Relaxed crystal structures

Be2PdI6 (C2/m), relaxed in optB86b-vdW:
{"group": "C2/m", "cell": {"a": 7.575, "b": 11.812, "c": 6.865, "beta": 95.54}, "sites": [["Pd", "2a", 0, 0, 0], ["Be", "4i", 0.3223, 0, 0.3748], ["I", "8j", 0.1469, 0.156, 0.2396], ["I", "4i", 0.6218, 0, 0.2727]]}

Be2PdBr6 (C2/m), relaxed in optB86b-vdW:
{"group": "C2/m", "cell": {"a": 7.077, "b": 10.918, "c": 6.363, "beta": 96.82}, "sites": [["Pd", "2a", 0, 0, 0], ["Be", "4i", 0.3231, 0, 0.3738], ["Br", "8j", 0.1533, 0.1555, 0.2443], ["Br", "4i", 0.6144, 0, 0.2803]]}

Be2PdCl6 (C2/m), relaxed in optB86b-vdW:
{"group": "C2/m", "cell": {"a": 6.788, "b": 10.276, "c": 5.984, "beta": 97.28}, "sites": [["Pd", "2a", 0, 0, 0], ["Be", "4i", 0.3256, 0, 0.3735], ["Cl", "8j", 0.16, 0.1528, 0.2455], ["Cl", "4i", 0.6077, 0, 0.2862]]}

BeCl2 (Ibam), relaxed in optB86b-vdW:
{"group": "Ibam", "cell": {"a": 9.726, "b": 5.147, "c": 5.217}, "sites": [["Be", "4a", 0, 0, 0.25], ["Cl", "8j", 0.1136, 0.2139, 0]]}

Be2PdBr4Cl2 (C2/m), relaxed in optB86b-vdW:
{"group": "C2/m", "cell": {"a": 7.012, "b": 10.79, "c": 6.12, "beta": 96.18}, "sites": [["Pd", "2a", 0, 0, 0], ["Be", "4i", 0.333, 0, 0.3795], ["Br", "8j", 0.1607, 0.157, 0.247], ["Cl", "4i", 0.6052, 0, 0.2885]]}

Zn2PdBr6 (C2/m), relaxed in optB86b-vdW:
{"group": "C2/m", "cell": {"a": 7.45, "b": 11.008, "c": 6.551, "beta": 92.45}, "sites": [["Pd", "2a", 0, 0, 0], ["Zn", "4i", 0.3092, 0, 0.377], ["Br", "8j", 0.1219, 0.1608, 0.2312], ["Br", "4i", 0.6179, 0, 0.2573]]}

Be2PdBr6 (Pmna), relaxed in optB86b-vdW:
{"group": "Pmna", "cell": {"a": 7.07, "b": 8.847, "c": 7.502}, "sites": [["Pd", "2a", 0, 0, 0], ["Be", "4g", 0.25, 0.3209, 0.25], ["Br", "8i", 0.251, 0.1924, 0.0009], ["Br", "4h", 0, 0.4714, 0.2586]]}

Be2PdBr6 (P21/c), relaxed in optB86b-vdW:
{"group": "P2_1/c", "cell": {"a": 9.478, "b": 7.259, "c": 6.922, "beta": 97.64}, "sites": [["Pd", "2a", 0, 0, 0], ["Be", "4e", 0.3014, 0.2223, 0.275], ["Br", "4e", 0.2131, -0.0563, 0.2368], ["Br", "4e", 0.1433, 0.0559, -0.268], ["Br", "4e", 0.4442, 0.2624, 0.0509]]}
